Relaxed structures from a DFT study of Sn(NMe2)4 adsorbed on amorphous SiO2 with 4.1 OH per nm²

They can include metastable forms and reference structures, such as a clean host or a free molecule. Learned potentials proposed many of the starting structures, and made any amorphous part.

A slab (C8H36N4O60Si29Sn), relaxed in r2SCAN+rVV10 with the first 34 atoms held:
138
Lattice="12.0481 0 0 -0.1842 12.0409 0 0 0 35" pbc="T T F"
H 6.495 8.504 5
H 1.397 2.37 5.221
H 5.891 4.253 5.189
H 11.44 11.547 5.236
O 0.269 11.591 5.618
O 0.771 2.226 5.933
O 8.161 3.645 6.092
H 10.633 4.226 6.212
Si 6.606 3.958 6.436
Si 6.571 8.685 6.449
Si 0.771 0.764 6.654
O 7.192 10.182 6.744
H 2.94 4.14 6.884
Si 9.444 3.98 7.027
O 5.941 2.668 7.147
O 7.549 7.546 7.092
O 5.076 8.57 7.086
O 2.237 0.405 7.21
O 6.488 5.182 7.481
O 9.145 0.083 7.704
O 11.695 0.874 7.784
O 9.067 5.368 7.81
O 3.884 10.753 7.875
O 9.703 2.679 7.951
Si 7.654 6.183 7.968
Si 7.948 10.878 8
Si 3.326 0.06 8.346
Si 10.2 1.178 8.301
Si 4.285 9.267 8.312
O 8.806 9.659 8.647
O 2.967 8.441 8.835
O 6.863 11.426 9.101
O 5.329 9.28 9.562
O 2.308 11.819 9.685
Si 3.014 4.304 8.324
O 3.052 5.9 8.444
O 4.475 1.158 8.662
Si 5.363 2.514 8.666
O 4.367 3.732 8.994
O 1.78 3.636 9.139
O 7.316 6.424 9.533
Si 2.861 7.017 9.563
O 6.53 2.638 9.798
O 10.354 1.1 9.905
O 1.413 6.769 10.245
Si 9.187 9.479 10.221
O 10.664 10.025 10.514
O 11.727 3.264 10.577
O 4.134 7.032 10.582
Si 1.292 3.328 10.653
O 8.998 7.963 10.71
Si 7.102 11.498 10.708
O 9.043 3.181 10.799
Si 10.447 2.351 10.941
Si 4.967 8.4 10.911
O 7.968 0.87 11.005
Si 7.604 2.439 11
Si 7.659 7.078 10.965
Si 2.002 0.291 11.126
O 8.158 10.357 11.111
O 1.973 1.928 11.165
O 0.321 11.818 11.377
O 6.408 7.992 11.5
O 1.689 4.579 11.643
Si 1.159 6.133 11.72
O 5.864 11.366 11.748
Si 11.417 10.598 11.822
O 3.983 9.269 11.851
O 7.937 6.029 12.153
O 11.699 6.196 12.289
O 0.243 9.345 12.347
O 2.744 11.629 12.267
O 10.708 1.814 12.437
O 7.086 2.746 12.503
O 1.964 7.186 12.682
Si 3.356 10.277 12.947
O 10.388 11.234 12.919
Si 1.152 8.448 13.349
H 1.081 1.781 13.391
Si 5.926 11.311 13.4
Si 10.266 0.697 13.527
H 7.976 10.427 13.582
O 8.676 0.889 13.743
Si 8.298 6.408 13.71
O 9.711 7.221 13.689
H 2.525 2.696 13.839
Si 11.191 6.556 13.833
Si 7.363 1.855 13.859
O 2.277 9.487 13.878
O 7.08 10.28 13.904
O 4.535 10.71 13.946
O 6.17 0.765 13.997
C 1.488 2.477 14.126
H 0.889 3.392 14.066
H 6.986 8.184 14.163
H 3.094 5.198 14.326
O 7.126 7.261 14.418
O 0.148 7.749 14.408
O 8.537 5.049 14.575
H 9.522 4.936 14.732
O 11.154 5.263 14.742
O 10.974 0.885 14.949
H 1.569 11.936 14.872
H 7.733 3.699 15
H 3.227 0.803 15.241
H 11.87 1.267 15.171
O 7.359 2.797 15.151
H 4.785 3.701 15.35
C 2.907 5.636 15.316
H 1.865 5.959 15.353
H 3.537 6.529 15.399
C 2.184 0.647 15.542
N 1.371 1.87 15.461
H 11.751 4.81 15.931
C 4.591 4.218 16.298
N 3.221 4.725 16.416
H 5.29 5.059 16.356
H 2.162 0.237 16.552
H 10.805 2.727 16.625
Sn 1.832 3.322 16.846
N -0.005 4.416 16.935
H 4.827 3.529 17.113
C 10.915 3.546 17.337
H 9.994 4.134 17.331
H 0.929 6.223 17.496
C 0.113 5.584 17.831
H 11.229 6.153 17.798
H 11.08 3.148 18.341
H 0.714 1.008 18.42
N 2.012 2.638 18.723
H 0.303 5.258 18.855
H 2.306 0.551 19.053
C 1.522 1.321 19.084
H 3.45 4.08 19.236
H 3.968 2.409 19.541
C 3.108 3.095 19.558
H 1.121 1.34 20.106
H 2.773 3.178 20.6

A slab (C8H36N4O60Si29Sn), relaxed in r2SCAN+rVV10 with the first 34 atoms held:
138
Lattice="12.0481 0 0 -0.1842 12.0409 0 0 0 35" pbc="T T F"
H 6.495 8.504 5
H 1.397 2.37 5.221
H 5.891 4.253 5.189
H 11.44 11.547 5.236
O 0.269 11.591 5.618
O 0.771 2.226 5.933
O 8.161 3.645 6.092
H 10.633 4.226 6.212
Si 6.606 3.958 6.436
Si 6.571 8.685 6.449
Si 0.771 0.764 6.654
O 7.192 10.182 6.744
H 2.94 4.14 6.884
Si 9.444 3.98 7.027
O 5.941 2.668 7.147
O 7.549 7.546 7.092
O 5.076 8.57 7.086
O 2.237 0.405 7.21
O 6.488 5.182 7.481
O 9.145 0.083 7.704
O 11.695 0.874 7.784
O 9.067 5.368 7.81
O 3.884 10.753 7.875
O 9.703 2.679 7.951
Si 7.654 6.183 7.968
Si 7.948 10.878 8
Si 3.326 0.06 8.346
Si 10.2 1.178 8.301
Si 4.285 9.267 8.312
O 8.806 9.659 8.647
O 2.967 8.441 8.835
O 6.863 11.426 9.101
O 5.329 9.28 9.562
O 2.308 11.819 9.685
Si 3.019 4.292 8.326
O 3.028 5.886 8.459
O 4.473 1.16 8.66
Si 5.368 2.51 8.668
O 4.381 3.737 8.994
O 1.799 3.584 9.13
O 7.312 6.419 9.533
Si 2.851 7.019 9.565
O 6.531 2.61 9.807
O 10.346 1.092 9.902
O 1.394 6.796 10.239
Si 9.192 9.462 10.214
O 11.718 3.271 10.541
O 10.678 9.985 10.491
Si 1.283 3.313 10.641
O 4.127 7.031 10.581
O 8.997 7.949 10.708
Si 7.105 11.486 10.707
O 9.038 3.172 10.788
Si 10.447 2.353 10.924
Si 4.966 8.397 10.912
O 7.97 0.852 11.047
Si 7.606 2.424 11.011
Si 7.659 7.065 10.968
Si 1.995 0.28 11.135
O 8.164 10.343 11.104
O 1.938 1.92 11.21
O 0.32 11.784 11.364
O 6.405 7.976 11.502
O 1.686 4.589 11.6
Si 1.147 6.141 11.706
O 5.862 11.335 11.735
Si 11.41 10.572 11.806
O 3.983 9.266 11.854
O 7.956 6.014 12.148
O 11.702 6.177 12.306
O 2.743 11.625 12.274
O 10.73 1.816 12.41
O 0.223 9.328 12.372
O 7.102 2.747 12.515
O 1.964 7.178 12.677
O 10.328 11.221 12.843
Si 3.358 10.274 12.954
H 2.082 3.397 13.426
Si 1.153 8.438 13.362
H 7.971 10.32 13.447
Si 5.946 11.278 13.385
Si 10.307 0.679 13.488
Si 8.332 6.346 13.713
O 9.735 7.171 13.729
O 8.764 1.001 13.855
Si 7.376 1.867 13.879
Si 11.221 6.515 13.871
O 2.281 9.479 13.88
O 7.107 10.248 13.87
O 4.548 10.705 13.944
O 6.233 0.726 13.98
H 1.021 2.186 14.194
H 6.988 8.086 14.191
C 1.824 2.905 14.36
O 7.15 7.168 14.444
O 0.172 7.723 14.428
O 8.591 4.959 14.526
H 2.616 5.419 14.488
H 2.708 2.386 14.735
H 9.571 4.863 14.712
O 11.268 0.722 14.77
O 11.228 5.222 14.781
H 7.67 3.693 15.041
H 0.464 4.408 15.024
O 7.253 2.807 15.17
N 1.387 3.93 15.34
C 2.413 4.992 15.473
H 11.142 1.341 15.554
H 2.986 0.274 15.738
H 3.34 4.575 15.872
H 2.051 5.776 16.133
H 1.308 0.083 16.248
H 10.338 3.973 16.536
C 2.321 0.261 16.613
H 4.4 1.96 16.759
H 9.173 2.669 16.811
N 11.186 2.1 17.027
Sn 1.02 2.92 17.205
C 10.117 3.103 17.156
H 2.434 11.448 17.234
N 2.41 1.498 17.382
H 0.141 5.754 17.376
H 10.005 0.472 17.604
C 3.787 1.879 17.669
H 11.739 0.224 17.832
C 10.937 0.957 17.913
H 3.827 2.836 18.192
H 9.982 3.432 18.195
H 4.257 1.124 18.312
C 0.458 5.592 18.41
N 1.298 4.408 18.53
H 1.019 6.478 18.731
H 10.831 1.253 18.965
H 11.599 5.531 19.028
C 1.63 4.092 19.908
H 2.215 3.172 19.966
H 2.235 4.9 20.337
H 0.742 3.973 20.546

A slab (C8H36N4O60Si29Sn), relaxed in r2SCAN+rVV10 with the first 34 atoms held:
138
Lattice="12.0481 0 0 -0.1842 12.0409 0 0 0 35" pbc="T T F"
H 6.495 8.504 5
H 1.397 2.37 5.221
H 5.891 4.253 5.189
H 11.44 11.547 5.236
O 0.269 11.591 5.618
O 0.771 2.226 5.933
O 8.161 3.645 6.092
H 10.633 4.226 6.212
Si 6.606 3.958 6.436
Si 6.571 8.685 6.449
Si 0.771 0.764 6.654
O 7.192 10.182 6.744
H 2.94 4.14 6.884
Si 9.444 3.98 7.027
O 5.941 2.668 7.147
O 7.549 7.546 7.092
O 5.076 8.57 7.086
O 2.237 0.405 7.21
O 6.488 5.182 7.481
O 9.145 0.083 7.704
O 11.695 0.874 7.784
O 9.067 5.368 7.81
O 3.884 10.753 7.875
O 9.703 2.679 7.951
Si 7.654 6.183 7.968
Si 7.948 10.878 8
Si 3.326 0.06 8.346
Si 10.2 1.178 8.301
Si 4.285 9.267 8.312
O 8.806 9.659 8.647
O 2.967 8.441 8.835
O 6.863 11.426 9.101
O 5.329 9.28 9.562
O 2.308 11.819 9.685
Si 3.023 4.298 8.326
O 3.04 5.894 8.444
O 4.471 1.163 8.662
Si 5.367 2.513 8.666
O 4.385 3.743 8.993
O 1.81 3.599 9.145
O 7.319 6.416 9.534
Si 2.854 7.014 9.562
O 6.536 2.622 9.795
O 10.35 1.097 9.905
O 1.407 6.764 10.244
Si 9.185 9.478 10.223
O 11.729 3.268 10.53
O 10.655 10.032 10.535
O 4.135 7.024 10.575
Si 1.293 3.318 10.656
O 9.002 7.958 10.704
Si 7.1 11.497 10.707
O 9.044 3.181 10.786
Si 10.454 2.363 10.922
Si 4.973 8.39 10.907
O 7.97 0.864 11.028
Si 7.61 2.436 10.999
Si 7.667 7.071 10.964
Si 2.002 0.281 11.131
O 8.148 10.348 11.11
O 1.958 1.921 11.212
O 0.326 11.805 11.387
O 6.413 7.981 11.493
O 1.677 4.576 11.634
Si 1.157 6.13 11.725
O 5.857 11.362 11.74
Si 11.4 10.611 11.847
O 4 9.244 11.867
O 7.946 6.029 12.158
O 2.769 11.604 12.239
O 11.698 6.192 12.299
O 10.742 1.852 12.42
O 0.205 9.355 12.399
O 7.089 2.765 12.495
O 1.958 7.208 12.661
H 4.164 4.835 12.864
Si 3.37 10.265 12.948
O 10.37 11.279 12.928
H 3.575 3.241 13.328
Si 1.15 8.451 13.36
Si 5.937 11.315 13.391
Si 10.298 0.757 13.527
H 7.998 10.445 13.557
H 2.032 1.77 13.655
C 4.008 4.162 13.715
Si 8.298 6.427 13.713
O 9.715 7.233 13.69
O 8.719 0.982 13.791
Si 11.19 6.558 13.838
Si 7.363 1.889 13.863
O 2.282 9.489 13.878
O 7.104 10.297 13.889
O 4.549 10.712 13.944
O 6.195 0.769 13.979
H 4.994 3.938 14.145
H 7.011 8.228 14.148
H 3.886 6.713 14.261
H 1.65 0.211 14.396
O 7.125 7.3 14.395
O 0.168 7.728 14.426
C 2.154 1.17 14.556
O 8.512 5.074 14.593
H 3.221 0.961 14.704
N 3.107 4.824 14.664
H 9.491 4.955 14.775
O 11.119 5.274 14.761
O 11.079 0.944 14.914
H 7.678 3.734 15.017
H 11.912 1.451 15.075
O 7.271 2.843 15.145
C 3.716 6.072 15.131
H 4.685 5.93 15.629
N 1.512 1.84 15.692
H 11.94 4.961 15.757
H 3.051 6.606 15.812
Sn 2.267 3.717 16.133
H 5.15 3.863 16.623
H 1.025 0.049 16.661
N 0.45 4.67 16.732
H 11.375 2.882 16.823
C 1.578 0.969 16.875
H 1.192 6.637 16.858
H 2.606 0.695 17.147
C 11.52 3.791 17.406
H 10.564 4.317 17.461
C 0.634 5.933 17.472
C 4.825 3.6 17.631
H 1.109 1.449 17.736
H 11.7 6.369 17.674
H 5.105 2.55 17.8
N 3.399 3.843 17.81
H 5.4 4.216 18.335
H 11.839 3.536 18.419
H 1.162 5.772 18.413
C 2.931 3.428 19.115
H 1.862 3.616 19.228
H 3.111 2.361 19.323
H 3.448 4.002 19.895

A slab (C8H36N4O60Si29Sn), relaxed in r2SCAN+rVV10 with the first 34 atoms held:
138
Lattice="12.0481 0 0 -0.1842 12.0409 0 0 0 35" pbc="T T F"
H 6.495 8.504 5
H 1.397 2.37 5.221
H 5.891 4.253 5.189
H 11.44 11.547 5.236
O 0.269 11.591 5.618
O 0.771 2.226 5.933
O 8.161 3.645 6.092
H 10.633 4.226 6.212
Si 6.606 3.958 6.436
Si 6.571 8.685 6.449
Si 0.771 0.764 6.654
O 7.192 10.182 6.744
H 2.94 4.14 6.884
Si 9.444 3.98 7.027
O 5.941 2.668 7.147
O 7.549 7.546 7.092
O 5.076 8.57 7.086
O 2.237 0.405 7.21
O 6.488 5.182 7.481
O 9.145 0.083 7.704
O 11.695 0.874 7.784
O 9.067 5.368 7.81
O 3.884 10.753 7.875
O 9.703 2.679 7.951
Si 7.654 6.183 7.968
Si 7.948 10.878 8
Si 3.326 0.06 8.346
Si 10.2 1.178 8.301
Si 4.285 9.267 8.312
O 8.806 9.659 8.647
O 2.967 8.441 8.835
O 6.863 11.426 9.101
O 5.329 9.28 9.562
O 2.308 11.819 9.685
Si 3.019 4.291 8.326
O 3.027 5.886 8.458
O 4.473 1.161 8.66
Si 5.368 2.51 8.668
O 4.382 3.738 8.994
O 1.8 3.583 9.133
O 7.312 6.419 9.533
Si 2.852 7.019 9.564
O 6.532 2.609 9.805
O 10.346 1.092 9.902
O 1.395 6.794 10.241
Si 9.191 9.463 10.214
O 11.719 3.27 10.543
O 10.677 9.986 10.494
Si 1.284 3.312 10.644
O 4.128 7.03 10.579
O 8.996 7.95 10.708
Si 7.105 11.486 10.707
O 9.038 3.172 10.788
Si 10.447 2.353 10.925
Si 4.965 8.397 10.912
O 7.969 0.852 11.049
Si 7.606 2.425 11.01
Si 7.658 7.066 10.968
Si 1.994 0.279 11.135
O 8.163 10.343 11.104
O 1.939 1.919 11.213
O 0.319 11.784 11.365
O 6.405 7.977 11.502
O 1.686 4.587 11.605
Si 1.148 6.14 11.708
O 5.861 11.335 11.733
Si 11.409 10.573 11.809
O 3.982 9.263 11.854
O 7.955 6.015 12.148
O 11.701 6.177 12.305
O 2.742 11.622 12.274
O 10.727 1.817 12.412
O 0.221 9.329 12.375
O 7.099 2.749 12.512
O 1.964 7.177 12.679
O 10.328 11.224 12.847
Si 3.356 10.272 12.954
H 2.063 3.36 13.448
Si 1.152 8.437 13.363
H 7.97 10.322 13.447
Si 5.944 11.279 13.384
Si 10.302 0.682 13.491
Si 8.328 6.35 13.711
O 9.733 7.171 13.728
O 8.759 1.005 13.856
Si 7.37 1.87 13.876
Si 11.219 6.514 13.869
O 2.28 9.478 13.881
O 7.106 10.25 13.87
O 4.547 10.704 13.944
O 6.229 0.727 13.977
H 1.005 2.16 14.233
H 6.987 8.093 14.188
C 1.808 2.881 14.388
O 7.148 7.175 14.44
O 0.17 7.721 14.428
O 8.583 4.964 14.527
H 2.614 5.391 14.495
H 9.563 4.864 14.71
O 11.257 0.729 14.778
H 2.692 2.368 14.771
O 11.224 5.219 14.777
H 7.658 3.696 15.037
H 0.454 4.403 15.029
O 7.241 2.812 15.166
N 1.372 3.919 15.355
C 2.407 4.973 15.482
H 11.118 1.352 15.557
H 2.943 0.266 15.836
H 3.329 4.551 15.885
H 2.051 5.766 16.136
H 1.255 0.093 16.32
H 10.318 4.006 16.532
C 2.263 0.266 16.699
H 9.136 2.714 16.793
H 4.355 1.945 16.874
N 11.141 2.126 17.035
C 10.079 3.139 17.149
Sn 0.975 2.94 17.231
H 0.119 5.787 17.341
H 2.359 11.457 17.334
N 2.35 1.509 17.457
H 9.935 0.515 17.609
C 3.723 1.88 17.771
H 11.664 0.247 17.854
C 10.87 0.99 17.924
H 9.935 3.471 18.186
H 3.761 2.843 18.284
H 4.171 1.129 18.433
C 0.407 5.634 18.385
N 1.235 4.445 18.541
H 0.967 6.52 18.711
H 10.759 1.292 18.973
H 11.531 5.585 18.979
C 1.523 4.14 19.931
H 2.106 3.22 20.015
H 2.115 4.952 20.372
H 0.615 4.026 20.543

A slab (C8H36N4O60Si29Sn), relaxed in r2SCAN+rVV10 with the first 34 atoms held:
138
Lattice="12.0481 0 0 -0.1842 12.0409 0 0 0 35" pbc="T T F"
H 6.495 8.504 5
H 1.397 2.37 5.221
H 5.891 4.253 5.189
H 11.44 11.547 5.236
O 0.269 11.591 5.618
O 0.771 2.226 5.933
O 8.161 3.645 6.092
H 10.633 4.226 6.212
Si 6.606 3.958 6.436
Si 6.571 8.685 6.449
Si 0.771 0.764 6.654
O 7.192 10.182 6.744
H 2.94 4.14 6.884
Si 9.444 3.98 7.027
O 5.941 2.668 7.147
O 7.549 7.546 7.092
O 5.076 8.57 7.086
O 2.237 0.405 7.21
O 6.488 5.182 7.481
O 9.145 0.083 7.704
O 11.695 0.874 7.784
O 9.067 5.368 7.81
O 3.884 10.753 7.875
O 9.703 2.679 7.951
Si 7.654 6.183 7.968
Si 7.948 10.878 8
Si 3.326 0.06 8.346
Si 10.2 1.178 8.301
Si 4.285 9.267 8.312
O 8.806 9.659 8.647
O 2.967 8.441 8.835
O 6.863 11.426 9.101
O 5.329 9.28 9.562
O 2.308 11.819 9.685
Si 3.012 4.299 8.331
O 3.013 5.893 8.477
O 4.473 1.162 8.662
Si 5.365 2.514 8.668
O 4.379 3.742 8.993
O 1.795 3.595 9.139
O 7.315 6.414 9.537
Si 2.846 7.026 9.586
O 6.531 2.618 9.808
O 10.361 1.101 9.902
Si 9.194 9.457 10.209
O 1.415 6.802 10.308
O 11.716 3.296 10.547
O 10.687 9.978 10.457
O 4.135 7.041 10.588
Si 1.282 3.331 10.655
O 8.997 7.947 10.706
Si 7.118 11.491 10.704
O 9.048 3.177 10.797
Si 10.46 2.362 10.923
Si 4.971 8.407 10.916
O 7.995 0.857 11.015
Si 7.616 2.424 11.002
Si 7.659 7.064 10.973
Si 1.998 0.294 11.128
O 8.175 10.347 11.104
O 1.923 1.924 11.195
O 0.326 11.787 11.352
O 6.41 7.986 11.502
O 1.695 4.58 11.628
O 5.885 11.364 11.748
Si 1.183 6.132 11.78
Si 11.443 10.546 11.76
O 3.997 9.287 11.859
O 7.944 6.026 12.169
O 0.291 9.315 12.282
O 2.765 11.661 12.263
O 10.764 1.802 12.404
O 11.737 6.188 12.38
O 7.116 2.724 12.512
H 3.763 3.154 12.522
H 4.507 5.402 12.607
O 2.003 7.182 12.741
O 10.361 11.167 12.827
Si 3.375 10.312 12.946
Si 1.184 8.469 13.346
Si 10.328 0.639 13.432
H 7.964 10.278 13.386
Si 5.97 11.289 13.398
C 3.715 3.065 13.612
C 4.603 5.296 13.693
Si 8.342 6.413 13.721
O 9.728 7.263 13.676
O 8.788 0.944 13.793
Si 7.432 1.856 13.875
H 2.862 2.427 13.851
H 4.632 2.564 13.939
H 5.613 4.919 13.904
Si 11.211 6.613 13.909
O 2.282 9.539 13.867
O 7.123 10.233 13.858
O 4.563 10.731 13.946
O 6.284 0.722 14.024
H 4.505 6.29 14.134
N 3.545 4.402 14.172
H 7.045 8.197 14.186
O 7.162 7.267 14.427
O 0.152 7.853 14.42
O 8.614 5.058 14.577
O 11.277 0.752 14.746
H 9.594 5.021 14.838
H 0.85 2.89 14.858
O 11.18 5.411 14.92
H 7.792 3.708 15.014
O 7.371 2.822 15.148
H 11.266 11.972 15.209
H 0.452 4.985 15.708
H 3.33 7.933 15.657
C 0.661 3.008 15.924
H 3.901 1.553 15.967
H 11.641 2.883 16.088
Sn 3.222 4.557 16.165
N 1.064 4.372 16.339
H 1.812 7.245 16.266
H 1.216 2.261 16.495
H 5.496 7.039 16.512
C 2.841 7.494 16.538
H 5.412 1.929 16.802
C 4.326 1.84 16.93
N 3.544 6.334 17.066
H 2.8 8.276 17.307
N 3.703 3.058 17.436
C 4.938 6.646 17.373
H 4.132 1.02 17.633
C 0.634 4.641 17.727
H 5.46 5.759 17.738
H 11.595 4.561 17.782
H 0.94 5.644 18.019
H 4.97 7.401 18.168
H 1.091 3.913 18.399
C 4.191 3.413 18.759
H 5.287 3.499 18.802
H 3.762 4.361 19.088
H 3.897 2.638 19.478

A slab (C8H36N4O60Si29Sn), relaxed in r2SCAN+rVV10 with the first 34 atoms held:
138
Lattice="12.0481 0 0 -0.1842 12.0409 0 0 0 35" pbc="T T F"
H 6.495 8.504 5
H 1.397 2.37 5.221
H 5.891 4.253 5.189
H 11.44 11.547 5.236
O 0.269 11.591 5.618
O 0.771 2.226 5.933
O 8.161 3.645 6.092
H 10.633 4.226 6.212
Si 6.606 3.958 6.436
Si 6.571 8.685 6.449
Si 0.771 0.764 6.654
O 7.192 10.182 6.744
H 2.94 4.14 6.884
Si 9.444 3.98 7.027
O 5.941 2.668 7.147
O 7.549 7.546 7.092
O 5.076 8.57 7.086
O 2.237 0.405 7.21
O 6.488 5.182 7.481
O 9.145 0.083 7.704
O 11.695 0.874 7.784
O 9.067 5.368 7.81
O 3.884 10.753 7.875
O 9.703 2.679 7.951
Si 7.654 6.183 7.968
Si 7.948 10.878 8
Si 3.326 0.06 8.346
Si 10.2 1.178 8.301
Si 4.285 9.267 8.312
O 8.806 9.659 8.647
O 2.967 8.441 8.835
O 6.863 11.426 9.101
O 5.329 9.28 9.562
O 2.308 11.819 9.685
Si 3.019 4.302 8.331
O 3.032 5.897 8.468
O 4.471 1.161 8.658
Si 5.363 2.511 8.662
O 4.382 3.741 8.992
O 1.803 3.617 9.157
O 7.31 6.452 9.52
Si 2.855 7.025 9.579
O 6.537 2.606 9.786
O 10.352 1.105 9.902
Si 9.176 9.467 10.22
O 1.411 6.796 10.281
O 11.724 3.294 10.543
O 10.649 10.026 10.495
O 4.13 7.04 10.597
Si 1.29 3.333 10.67
O 9.005 7.957 10.733
Si 7.097 11.496 10.704
O 9.037 3.18 10.767
Si 10.452 2.376 10.914
Si 4.984 8.397 10.923
O 7.978 0.855 11.04
Si 7.611 2.429 10.987
Si 7.678 7.047 10.973
Si 1.983 0.304 11.121
O 8.135 10.334 11.114
O 1.952 1.937 11.209
O 0.296 11.834 11.331
O 6.415 7.943 11.524
O 1.681 4.589 11.654
Si 1.153 6.137 11.747
O 5.84 11.356 11.713
Si 11.408 10.616 11.79
O 4.011 9.267 11.883
O 8.011 5.908 12.042
O 2.716 11.625 12.25
O 11.687 6.193 12.319
O 0.255 9.375 12.31
O 10.737 1.839 12.4
O 7.077 2.753 12.477
O 1.938 7.188 12.732
Si 3.346 10.299 12.943
O 10.356 11.247 12.876
Si 1.134 8.487 13.344
H 7.802 10.118 13.27
H 4.552 3.425 13.352
Si 5.919 11.32 13.364
Si 10.3 0.724 13.471
H 5.085 5.082 13.649
Si 8.455 5.83 13.618
O 8.755 1.023 13.836
Si 7.375 1.882 13.842
O 9.664 6.926 13.826
O 6.202 0.775 13.938
O 9.161 4.385 13.932
Si 11.235 6.56 13.873
O 2.269 9.508 13.875
O 7.086 10.33 13.879
O 4.509 10.787 13.935
C 4.452 4.28 14.03
H 3.401 4.593 14.01
O 0.071 7.848 14.386
H 4.107 7.096 14.533
H 8.587 3.882 14.551
O 7.221 6.011 14.581
H 4.901 8.664 14.742
O 11.255 0.941 14.763
H 10.972 4.611 14.765
O 11.601 5.342 14.873
O 7.311 2.858 15.116
H 6.583 6.678 15.146
H 4.311 1.875 15.171
H 6.389 3.344 15.234
C 4.509 7.795 15.27
H 11.248 0.273 15.45
N 4.905 3.88 15.371
C 4.146 2.714 15.853
H 3.068 2.901 15.913
H 3.689 8.134 15.914
H 2.127 4.934 16.011
N 5.601 7.178 16.03
H 6.583 8.98 16.435
H 1.733 6.541 16.629
H 4.503 2.417 16.843
Sn 5.008 5.344 16.843
C 2.009 5.518 16.925
C 6.173 8.128 16.988
H 7.995 5.559 17.111
H 1.153 5.096 17.466
H 8.083 3.856 17.56
H 6.978 7.657 17.553
H 5.425 8.505 17.696
N 3.205 5.46 17.752
C 7.769 4.849 17.909
N 6.358 4.896 18.266
H 2.873 7.348 18.7
H 8.379 5.111 18.783
H 6.278 2.872 18.943
C 3.096 6.294 18.935
C 6.006 3.892 19.256
H 4.934 3.912 19.463
H 4.02 6.264 19.517
H 2.283 5.928 19.576
H 6.535 4.096 20.196

A slab (C8H36N4O60Si29Sn), relaxed in r2SCAN+rVV10 with the first 34 atoms held:
138
Lattice="12.0481 0 0 -0.1842 12.0409 0 0 0 35" pbc="T T F"
H 6.495 8.504 5
H 1.397 2.37 5.221
H 5.891 4.253 5.189
H 11.44 11.547 5.236
O 0.269 11.591 5.618
O 0.771 2.226 5.933
O 8.161 3.645 6.092
H 10.633 4.226 6.212
Si 6.606 3.958 6.436
Si 6.571 8.685 6.449
Si 0.771 0.764 6.654
O 7.192 10.182 6.744
H 2.94 4.14 6.884
Si 9.444 3.98 7.027
O 5.941 2.668 7.147
O 7.549 7.546 7.092
O 5.076 8.57 7.086
O 2.237 0.405 7.21
O 6.488 5.182 7.481
O 9.145 0.083 7.704
O 11.695 0.874 7.784
O 9.067 5.368 7.81
O 3.884 10.753 7.875
O 9.703 2.679 7.951
Si 7.654 6.183 7.968
Si 7.948 10.878 8
Si 3.326 0.06 8.346
Si 10.2 1.178 8.301
Si 4.285 9.267 8.312
O 8.806 9.659 8.647
O 2.967 8.441 8.835
O 6.863 11.426 9.101
O 5.329 9.28 9.562
O 2.308 11.819 9.685
Si 3.013 4.302 8.326
O 3.03 5.898 8.455
O 4.473 1.161 8.662
Si 5.365 2.515 8.668
O 4.372 3.737 8.991
O 1.785 3.626 9.144
O 7.319 6.423 9.534
Si 2.856 7.02 9.571
O 6.532 2.635 9.8
O 10.354 1.098 9.904
Si 9.194 9.478 10.217
O 1.412 6.782 10.273
O 10.676 10.016 10.5
O 11.728 3.268 10.574
O 4.135 7.032 10.583
Si 1.294 3.324 10.658
O 9.003 7.962 10.711
Si 7.106 11.494 10.706
O 9.046 3.177 10.796
Si 10.451 2.349 10.94
Si 4.966 8.402 10.911
O 7.964 0.867 11.017
Si 7.606 2.438 11.004
Si 7.66 7.082 10.964
Si 2.009 0.29 11.131
O 8.169 10.358 11.105
O 1.972 1.926 11.175
O 0.33 11.811 11.383
O 6.409 7.995 11.496
O 1.691 4.577 11.648
Si 1.171 6.13 11.743
O 5.867 11.342 11.74
O 3.975 9.267 11.847
Si 11.417 10.596 11.814
O 7.943 6.039 12.159
O 11.712 6.171 12.339
O 0.242 9.338 12.341
O 2.762 11.637 12.266
O 10.723 1.815 12.433
O 7.097 2.756 12.507
O 1.965 7.183 12.713
Si 3.37 10.286 12.947
O 10.364 11.229 12.888
H 1.251 1.981 13.424
Si 1.166 8.47 13.35
Si 5.945 11.297 13.392
Si 10.285 0.693 13.523
H 8.008 10.441 13.574
Si 8.283 6.431 13.714
O 9.714 7.213 13.709
O 8.701 0.923 13.769
Si 7.365 1.859 13.862
Si 11.204 6.607 13.851
O 2.283 9.508 13.877
O 7.111 10.276 13.889
O 4.559 10.692 13.943
O 6.189 0.751 13.975
H 2.575 2.94 14.087
C 1.531 2.643 14.247
H 0.886 3.521 14.182
H 7.017 8.248 14.157
O 7.131 7.318 14.4
O 0.153 7.791 14.421
O 8.48 5.07 14.59
H 9.418 4.937 14.844
O 11.189 5.346 14.843
O 11.045 0.826 14.916
H 1.65 12.038 14.896
H 7.639 3.7 15.035
H 11.924 1.279 15.139
O 7.301 2.788 15.162
H 2.505 4.948 15.273
H 3.226 0.968 15.404
N 1.32 1.938 15.506
C 2.172 0.751 15.617
H 11.961 5.212 15.613
H 2.089 6.576 15.82
C 2.189 5.535 16.136
H 2.101 0.316 16.615
H 9.744 2.459 16.558
N 0.891 5.054 16.641
H 2.972 5.486 16.901
H 10.172 4.124 17.003
H 3.907 2.456 17.087
Sn 0.965 3.031 17.21
C 10.034 3.113 17.39
H 0.278 6.925 17.376
H 10.803 0.58 17.79
C 0.437 5.91 17.751
N 11.236 2.657 18.086
H 9.197 3.141 18.097
C 3.793 2.596 18.164
H 11.545 5.536 18.157
H 4.297 3.535 18.435
N 2.393 2.585 18.55
C 11.069 1.294 18.583
H 1.175 5.955 18.561
H 4.333 1.778 18.658
H 11.983 0.948 19.071
H 10.265 1.278 19.329
C 2.187 2.838 19.962
H 1.121 2.871 20.196
H 2.637 3.788 20.29
H 2.64 2.038 20.562
